Relaxed structures: GaN/In0.125Al0.625Ga0.25N on GaN(0001)

Each layer is strained to the substrate's lattice, and an alloy is one quasirandom cell.

A superlattice of the two layers (Al16Ga29In3N48), relaxed in r2SCAN:
96
Lattice="6.364 0 0 -3.182 5.5114 0 0 0 30.9103" pbc="T T T"
N 1.595 0.896 0.646
N 4.756 0.898 0.632
N -0.009 3.681 0.642
N 3.18 3.671 0.611
Ga -0.009 1.826 1.257
Ga 3.178 1.831 1.276
Ga -1.601 4.58 1.294
Ga 1.589 4.581 1.285
N -0.007 1.827 3.222
N 3.177 1.83 3.233
N -1.599 4.58 3.244
N 1.588 4.58 3.238
Ga 1.584 0.911 3.866
Ga 4.769 0.91 3.866
Ga -0.005 3.661 3.869
Ga 3.176 3.662 3.88
N 1.584 0.911 5.826
N 4.767 0.91 5.826
N -0.006 3.665 5.827
N 3.176 3.665 5.835
Ga -0.007 1.828 6.466
Ga 3.176 1.826 6.467
Ga -1.595 4.586 6.465
Ga 1.583 4.586 6.466
N -0.004 1.83 8.424
N 3.178 1.828 8.425
N -1.593 4.588 8.423
N 1.585 4.588 8.424
Ga 1.586 0.913 9.064
Ga 4.77 0.913 9.064
Ga -0.004 3.667 9.061
Ga 3.179 3.668 9.053
N 1.587 0.917 11.024
N 4.773 0.918 11.024
N -0.002 3.669 11.019
N 3.18 3.672 11.005
Ga -1.597 4.586 11.647
Ga 1.593 4.586 11.647
Ga -0.002 1.837 11.67
Ga 3.18 1.842 11.65
N 0 1.842 13.642
N 3.182 1.853 13.606
N -1.599 4.586 13.599
N 1.599 4.586 13.599
Ga 1.609 0.908 14.234
Ga 4.756 0.908 14.232
Ga 0 3.699 14.251
Ga 3.182 3.681 14.277
N 1.688 0.827 16.172
N 4.678 0.826 16.17
N 0.002 3.824 16.202
N 3.183 3.721 16.263
Al -1.577 4.604 16.844
Al 1.58 4.605 16.849
In 0 1.839 16.861
Ga 3.185 1.829 16.851
N 3.187 1.833 18.825
N -1.583 4.603 18.761
N 1.59 4.606 18.771
N 0.003 1.836 18.984
Al 3.189 3.685 19.35
Al 1.606 0.909 19.426
Al 4.766 0.914 19.443
Al 0.001 3.697 19.4
N 3.195 3.649 21.236
N 1.607 0.947 21.313
N 4.771 0.958 21.346
N -0.001 3.664 21.277
Al 0.024 1.861 21.882
Al 3.172 1.865 21.892
Ga -1.593 4.589 21.929
Ga 1.605 4.573 21.907
N 0.101 1.95 23.781
N 3.098 1.962 23.767
N 1.608 4.456 23.843
N -1.594 4.553 23.891
Ga 1.614 0.935 24.446
In 4.769 0.933 24.477
Al 0.019 3.697 24.464
Al 3.177 3.68 24.497
N 1.697 0.835 26.395
N 3.183 3.721 26.439
N 0.012 3.827 26.368
N 4.688 0.836 26.585
In 0.038 1.87 27.129
Ga 3.171 1.851 27.124
Al -1.572 4.597 27.051
Al 1.583 4.581 27.102
N -1.589 4.585 28.992
N 1.582 4.566 29.023
N 3.166 1.834 29.091
N 0.001 1.831 29.242
Al 3.18 3.673 29.623
Al 1.597 0.894 29.675
Al 4.756 0.893 29.652
Al -0.006 3.683 29.668

A superlattice of the two layers (Al16Ga30In2N48), relaxed in r2SCAN:
96
Lattice="6.364 0 0 -3.182 5.5114 0 0 0 30.9103" pbc="T T T"
N -0.006 1.831 0.581
N 3.177 1.835 0.595
N -1.598 4.586 0.662
N 1.588 4.585 0.657
Ga 1.583 0.923 1.262
Ga 4.769 0.922 1.263
Ga -0.005 3.657 1.273
Ga 3.177 3.66 1.282
N 1.585 0.917 3.225
N 4.768 0.916 3.225
N -0.005 3.664 3.232
N 3.177 3.665 3.237
Ga -0.005 1.83 3.873
Ga 3.177 1.83 3.872
Ga -1.596 4.588 3.865
Ga 1.585 4.588 3.866
N -0.003 1.832 5.833
N 3.179 1.831 5.833
N -1.594 4.589 5.828
N 1.588 4.589 5.829
Ga 1.588 0.913 6.473
Ga 4.77 0.913 6.474
Ga -0.003 3.67 6.47
Ga 3.179 3.671 6.469
N 1.589 0.916 8.434
N 4.771 0.916 8.434
N -0.002 3.672 8.432
N 3.18 3.672 8.431
Ga -0.002 1.835 9.071
Ga 3.18 1.836 9.071
Ga -1.593 4.59 9.072
Ga 1.589 4.59 9.071
N 0 1.838 11.033
N 3.183 1.838 11.033
N -1.591 4.592 11.035
N 1.592 4.592 11.034
Ga 1.591 0.92 11.671
Ga 4.774 0.919 11.67
Ga 0.001 3.674 11.674
Ga 3.182 3.674 11.676
N 1.594 0.922 13.632
N 4.776 0.921 13.631
N 0.004 3.677 13.637
N 3.184 3.676 13.639
Ga 0.002 1.838 14.277
Ga 3.186 1.836 14.277
Ga -1.587 4.598 14.274
Ga 1.593 4.599 14.279
N 0.003 1.838 16.246
N 3.188 1.836 16.247
N -1.586 4.6 16.24
N 1.594 4.602 16.251
Al 1.594 0.921 16.815
Al 4.778 0.926 16.832
Al 0.001 3.678 16.802
Al 3.189 3.679 16.794
N 1.594 0.955 18.715
N 4.78 0.963 18.747
N -0.002 3.643 18.686
N 3.194 3.644 18.674
Al 0.021 1.856 19.321
Al 3.171 1.859 19.305
Ga -1.591 4.589 19.337
Ga 1.6 4.571 19.317
N 0.098 1.944 21.216
N 3.095 1.954 21.187
N 1.603 4.451 21.262
N -1.594 4.552 21.311
Ga 1.612 0.93 21.876
In 4.764 0.925 21.909
Al 0.014 3.694 21.894
Al 3.176 3.676 21.918
N 1.693 0.83 23.828
N 0.008 3.823 23.804
N 3.181 3.716 23.87
N 4.683 0.831 24.019
Al -1.577 4.593 24.491
Al 1.581 4.576 24.541
Ga 3.166 1.846 24.56
In 0.033 1.863 24.566
N -1.591 4.587 26.438
N 3.165 1.831 26.528
N 1.581 4.569 26.468
N -0.001 1.828 26.684
Al 1.596 0.897 27.125
Al 4.753 0.896 27.105
Al -0.008 3.681 27.111
Al 3.179 3.671 27.067
N 1.596 0.94 29.015
N 4.755 0.942 29.004
N -0.009 3.645 28.994
N 3.18 3.632 28.965
Al -0.008 1.829 29.58
Al 3.177 1.831 29.605
Ga -1.6 4.585 29.626
Ga 1.588 4.586 29.618
